Relaxed surfaces of LaScIr (P4/nmm)

Miller indices refer to the conventional cell with roughly a = 4.6 Å, c = 6.8 Å. A slab's termination, or an adsorbate's site, needn't be the most stable one. Unless it was free, the lattice is the bulk crystal's, which may come from another functional.

A (001) slab (4 Ir, 4 La and 4 Sc atoms), relaxed in r2SCAN:
12
Lattice="4.6254 0 0 0 4.6254 0 0 0 27.317" pbc="T T F"
La 1.156 1.156 7.717
Ir 3.469 3.469 8.848
Sc 3.469 1.156 10.285
Sc 1.156 3.469 10.285
Ir 1.156 1.156 11.805
La 3.469 3.469 12.783
La 1.156 1.156 14.534
Ir 3.469 3.469 15.512
Sc 3.469 1.156 17.032
Sc 1.156 3.469 17.032
Ir 1.156 1.156 18.469
La 3.469 3.469 19.6

A (001) slab with O added as an adsorbate (8 Ir, 8 La, 1 O and 8 Sc atoms), relaxed in r2SCAN with the first 16 atoms held:
25
Lattice="4.6254 4.6254 0 -4.6254 4.6254 0 0 0 27.317" pbc="T T F"
La 1.156 1.156 6.467
La 1.156 5.782 6.467
Ir -1.156 3.469 7.598
Ir 3.469 3.469 7.598
Sc -1.156 1.156 9.035
Sc -3.469 3.469 9.035
Sc 1.156 3.469 9.035
Sc -1.156 5.782 9.035
Ir 1.156 1.156 10.555
Ir 1.156 5.782 10.555
La -1.156 3.469 11.533
La 3.469 3.469 11.533
La 1.156 1.156 13.284
La 1.156 5.782 13.284
Ir -1.156 3.469 14.262
Ir 3.469 3.469 14.262
Sc -3.47 3.469 15.771
Sc -1.157 5.784 15.759
Sc 3.468 5.78 15.759
Sc 1.152 3.469 15.902
Ir -3.468 5.644 17.178
Ir 1.158 5.92 17.178
O 1.141 3.469 18.133
La -1.093 3.469 18.416
La 3.375 3.469 18.42

A (001) slab (8 Ir, 8 La and 8 Sc atoms), relaxed in r2SCAN with the first 16 atoms held:
24
Lattice="4.6254 4.6254 0 -4.6254 4.6254 0 0 0 27.317" pbc="T T F"
La 1.156 1.156 6.467
La 1.156 5.782 6.467
Ir -1.156 3.469 7.598
Ir 3.469 3.469 7.598
Sc -1.156 1.156 9.035
Sc -3.469 3.469 9.035
Sc 1.156 3.469 9.035
Sc -1.156 5.782 9.035
Ir 1.156 1.156 10.555
Ir 1.156 5.782 10.555
La -1.156 3.469 11.533
La 3.469 3.469 11.533
La 1.156 1.156 13.284
La 1.156 5.782 13.284
Ir -1.156 3.469 14.262
Ir 3.469 3.469 14.262
Sc -3.469 3.469 15.638
Sc -1.156 1.156 15.786
Sc -1.156 5.782 15.786
Sc 1.157 3.469 15.914
Ir -3.465 5.589 17.231
Ir 1.16 5.975 17.231
La -1.566 3.469 18.36
La -0.773 8.094 18.358

A (001) slab with OH added as an adsorbate (1 H, 8 Ir, 8 La, 1 O and 8 Sc atoms), relaxed in r2SCAN with the first 16 atoms held:
26
Lattice="4.6254 4.6254 0 -4.6254 4.6254 0 0 0 27.317" pbc="T T F"
La 1.156 1.156 6.467
La 1.156 5.782 6.467
Ir -1.156 3.469 7.598
Ir 3.469 3.469 7.598
Sc -1.156 1.156 9.035
Sc -3.469 3.469 9.035
Sc 1.156 3.469 9.035
Sc -1.156 5.782 9.035
Ir 1.156 1.156 10.555
Ir 1.156 5.782 10.555
La -1.156 3.469 11.533
La 3.469 3.469 11.533
La 1.156 1.156 13.284
La 1.156 5.782 13.284
Ir -1.156 3.469 14.262
Ir 3.469 3.469 14.262
Sc -1.181 5.782 15.681
Sc -3.454 3.474 15.792
Sc 1.172 3.464 15.792
Sc -1.124 1.156 15.882
Ir -3.456 5.782 17.147
Ir 0.973 5.782 17.215
La -0.871 3.899 18.543
La -0.871 7.664 18.543
O -1.328 5.782 19.92
H -2.288 5.782 20.088

A (001) slab with OH added as an adsorbate (1 H, 8 Ir, 8 La, 1 O and 8 Sc atoms), relaxed in r2SCAN with the first 16 atoms held:
26
Lattice="4.6254 4.6254 0 -4.6254 4.6254 0 0 0 27.317" pbc="T T F"
La 1.156 1.156 6.467
La 1.156 5.782 6.467
Ir -1.156 3.469 7.598
Ir 3.469 3.469 7.598
Sc -1.156 1.156 9.035
Sc -3.469 3.469 9.035
Sc 1.156 3.469 9.035
Sc -1.156 5.782 9.035
Ir 1.156 1.156 10.555
Ir 1.156 5.782 10.555
La -1.156 3.469 11.533
La 3.469 3.469 11.533
La 1.156 1.156 13.284
La 1.156 5.782 13.284
Ir -1.156 3.469 14.262
Ir 3.469 3.469 14.262
Sc -1.157 1.166 15.777
Sc -3.464 3.47 15.786
Sc 1.148 3.47 15.78
Sc -1.157 5.778 15.788
Ir 1.151 1.157 17.176
Ir 1.166 5.773 17.175
La -1.161 3.478 18.325
La 3.44 3.521 18.575
O 3.414 3.565 20.695
H 3.391 3.604 21.651

A (001) slab with O added as an adsorbate (8 Ir, 8 La, 1 O and 8 Sc atoms), relaxed in r2SCAN with the first 12 atoms held:
25
Lattice="4.6254 4.6254 0 -4.6254 4.6254 0 0 0 27.317" pbc="T T F"
La 1.156 1.156 6.467
La 1.156 5.782 6.467
Ir -1.156 3.469 7.598
Ir 3.469 3.469 7.598
Sc -1.156 1.156 9.035
Sc -3.469 3.469 9.035
Sc 1.156 3.469 9.035
Sc -1.156 5.782 9.035
Ir 1.156 1.156 10.555
Ir 1.156 5.782 10.555
La -1.156 3.469 11.533
La 3.469 3.469 11.533
La 1.157 1.209 13.29
La 1.157 5.729 13.29
Ir -1.057 3.469 14.232
Ir 3.371 3.469 14.233
Sc -1.156 1.159 15.743
Sc -3.469 3.469 15.72
Sc -1.156 5.78 15.743
Sc 1.159 3.469 15.92
Ir -3.472 5.61 17.147
Ir 1.153 5.954 17.147
O 1.169 3.469 18.159
La -1.065 3.469 18.412
La 3.404 3.469 18.41

A (001) slab (8 Ir, 8 La and 8 Sc atoms), relaxed in r2SCAN with the first 12 atoms held:
24
Lattice="4.6254 4.6254 0 -4.6254 4.6254 0 0 0 27.317" pbc="T T F"
La 1.156 1.156 6.467
La 1.156 5.782 6.467
Ir -1.156 3.469 7.598
Ir 3.469 3.469 7.598
Sc -1.156 1.156 9.035
Sc -3.469 3.469 9.035
Sc 1.156 3.469 9.035
Sc -1.156 5.782 9.035
Ir 1.156 1.156 10.555
Ir 1.156 5.782 10.555
La -1.156 3.469 11.533
La 3.469 3.469 11.533
La 1.157 1.268 13.279
La 1.157 5.67 13.279
Ir -0.989 3.469 14.28
Ir 3.307 3.469 14.276
Sc -3.465 3.469 15.554
Sc -1.155 1.156 15.777
Sc -1.155 5.782 15.777
Sc 1.16 3.469 15.971
Ir -3.47 5.54 17.21
Ir 1.155 6.024 17.21
La -1.579 3.469 18.328
La -0.698 8.094 18.334

A (001) slab with OH added as an adsorbate (1 H, 8 Ir, 8 La, 1 O and 8 Sc atoms), relaxed in r2SCAN with the first 12 atoms held:
26
Lattice="4.6254 4.6254 0 -4.6254 4.6254 0 0 0 27.317" pbc="T T F"
La 1.156 1.156 6.467
La 1.156 5.782 6.467
Ir -1.156 3.469 7.598
Ir 3.469 3.469 7.598
Sc -1.156 1.156 9.035
Sc -3.469 3.469 9.035
Sc 1.156 3.469 9.035
Sc -1.156 5.782 9.035
Ir 1.156 1.156 10.555
Ir 1.156 5.782 10.555
La -1.156 3.469 11.533
La 3.469 3.469 11.533
La 1.081 1.156 13.287
La 1.234 5.782 13.29
Ir -1.15 3.355 14.25
Ir 3.476 3.583 14.25
Sc -1.166 5.782 15.607
Sc -3.45 3.471 15.783
Sc 1.175 3.467 15.783
Sc -1.129 1.156 15.921
Ir -3.355 5.782 17.127
Ir 0.952 5.782 17.176
La -0.996 3.942 18.501
La -0.996 7.622 18.501
O -1.302 5.782 19.981
H -2.212 5.782 20.318

A (001) slab with OH added as an adsorbate (1 H, 8 Ir, 8 La, 1 O and 8 Sc atoms), relaxed in r2SCAN with the first 12 atoms held:
26
Lattice="4.6254 4.6254 0 -4.6254 4.6254 0 0 0 27.317" pbc="T T F"
La 1.156 1.156 6.467
La 1.156 5.782 6.467
Ir -1.156 3.469 7.598
Ir 3.469 3.469 7.598
Sc -1.156 1.156 9.035
Sc -3.469 3.469 9.035
Sc 1.156 3.469 9.035
Sc -1.156 5.782 9.035
Ir 1.156 1.156 10.555
Ir 1.156 5.782 10.555
La -1.156 3.469 11.533
La 3.469 3.469 11.533
La -3.413 5.727 13.29
La 1.094 5.819 13.289
Ir -1.24 3.494 14.228
Ir -1.11 7.947 14.259
Sc 3.479 5.7 15.639
Sc 1.098 3.45 15.695
Sc -1.196 5.733 15.886
Sc 1.143 8.054 15.886
Ir 1.078 1.304 17.153
Ir 1.337 5.725 17.185
La 2.93 3.439 18.529
La -1.256 2.53 18.622
O 3.495 5.214 20.011
H -0.207 0.537 20.306

A (001) slab (8 Ir, 8 La and 8 Sc atoms), relaxed in r2SCAN with the first 12 atoms held:
24
Lattice="4.6254 4.6254 0 -4.6254 4.6254 0 0 0 27.317" pbc="T T F"
La 1.156 1.156 6.467
La 1.156 5.782 6.467
Ir -1.156 3.469 7.598
Ir 3.469 3.469 7.598
Sc -1.156 1.156 9.035
Sc -3.469 3.469 9.035
Sc 1.156 3.469 9.035
Sc -1.156 5.782 9.035
Ir 1.156 1.156 10.555
Ir 1.156 5.782 10.555
La -1.156 3.469 11.533
La 3.469 3.469 11.533
La -3.403 5.708 13.282
La 1.085 5.844 13.282
Ir -1.279 3.517 14.264
Ir -1.099 7.959 14.267
Sc 1.094 3.468 15.644
Sc 3.477 5.709 15.643
Sc -1.202 5.73 15.902
Sc 1.116 8.04 15.902
Ir 1.08 1.353 17.223
Ir 1.364 5.698 17.224
La -1.223 2.813 18.421
La 2.833 3.39 18.418

A (001) slab with O added as an adsorbate (8 Ir, 8 La, 1 O and 8 Sc atoms), relaxed in r2SCAN with the first 12 atoms held:
25
Lattice="4.6254 4.6254 0 -4.6254 4.6254 0 0 0 27.317" pbc="T T F"
La 1.156 1.156 6.467
La 1.156 5.782 6.467
Ir -1.156 3.469 7.598
Ir 3.469 3.469 7.598
Sc -1.156 1.156 9.035
Sc -3.469 3.469 9.035
Sc 1.156 3.469 9.035
Sc -1.156 5.782 9.035
Ir 1.156 1.156 10.555
Ir 1.156 5.782 10.555
La -1.156 3.469 11.533
La 3.469 3.469 11.533
La -3.44 5.777 13.296
La 1.128 5.777 13.296
Ir -1.152 3.498 14.195
Ir -1.152 8.031 14.219
Sc 3.472 5.728 15.672
Sc -3.432 3.46 15.808
Sc 1.126 3.461 15.808
Sc -1.153 5.776 15.81
Ir 1.096 1.235 17.104
Ir 1.224 5.859 17.106
La -1.151 7.835 18.64
La -1.151 2.274 18.803
O 3.48 4.982 19.757

A (001) slab (8 Ir, 8 La and 8 Sc atoms), relaxed in r2SCAN with the first 12 atoms held:
24
Lattice="4.6254 4.6254 0 -4.6254 4.6254 0 0 0 27.317" pbc="T T F"
La 1.156 1.156 6.467
La 1.156 5.782 6.467
Ir -1.156 3.469 7.598
Ir 3.469 3.469 7.598
Sc -1.156 1.156 9.035
Sc -3.469 3.469 9.035
Sc 1.156 3.469 9.035
Sc -1.156 5.782 9.035
Ir 1.156 1.156 10.555
Ir 1.156 5.782 10.555
La -1.156 3.469 11.533
La 3.469 3.469 11.533
La 1.07 5.693 13.282
La -3.378 5.867 13.281
Ir -1.025 3.577 14.279
Ir -1.259 7.966 14.279
Sc -3.454 3.469 15.605
Sc 3.471 5.77 15.603
Sc 1.159 3.455 15.939
Sc -1.14 5.781 15.94
Ir 0.985 0.99 17.205
Ir 1.326 5.954 17.206
La -1.484 3.094 18.338
La -0.783 8.425 18.335

A (001) slab with N added as an adsorbate (8 Ir, 8 La, 1 N and 8 Sc atoms), relaxed in r2SCAN with the first 12 atoms held:
25
Lattice="4.6254 4.6254 0 -4.6254 4.6254 0 0 0 27.317" pbc="T T F"
La 1.156 1.156 6.467
La 1.156 5.782 6.467
Ir -1.156 3.469 7.598
Ir 3.469 3.469 7.598
Sc -1.156 1.156 9.035
Sc -3.469 3.469 9.035
Sc 1.156 3.469 9.035
Sc -1.156 5.782 9.035
Ir 1.156 1.156 10.555
Ir 1.156 5.782 10.555
La -1.156 3.469 11.533
La 3.469 3.469 11.533
La -3.462 5.782 13.294
La 1.141 5.782 13.29
Ir -1.163 3.465 14.21
Ir 3.462 3.473 14.21
Sc 1.137 3.423 15.745
Sc -3.488 3.516 15.745
Sc -1.123 5.782 15.787
Sc 3.391 5.782 15.805
Ir 1.092 5.782 17.115
Ir 1.122 1.156 17.168
N -0.697 1.156 18.13
La -1.373 3.262 18.448
La 3.252 3.677 18.448

A (001) slab with N added as an adsorbate (8 Ir, 8 La, 1 N and 8 Sc atoms), relaxed in r2SCAN with the first 12 atoms held:
25
Lattice="4.6254 4.6254 0 -4.6254 4.6254 0 0 0 27.317" pbc="T T F"
La 1.156 1.156 6.467
La 1.156 5.782 6.467
Ir -1.156 3.469 7.598
Ir 3.469 3.469 7.598
Sc -1.156 1.156 9.035
Sc -3.469 3.469 9.035
Sc 1.156 3.469 9.035
Sc -1.156 5.782 9.035
Ir 1.156 1.156 10.555
Ir 1.156 5.782 10.555
La -1.156 3.469 11.533
La 3.469 3.469 11.533
La -3.468 5.757 13.286
La 1.157 5.806 13.286
Ir -1.18 3.469 14.212
Ir -1.126 8.094 14.216
Sc -1.154 1.16 15.761
Sc -3.466 3.469 15.804
Sc 1.162 3.469 15.765
Sc -1.154 5.778 15.761
Ir 1.153 1.196 17.16
Ir 1.153 5.742 17.16
N 1.181 3.469 17.977
La -0.994 3.469 18.449
La 3.363 3.469 18.435
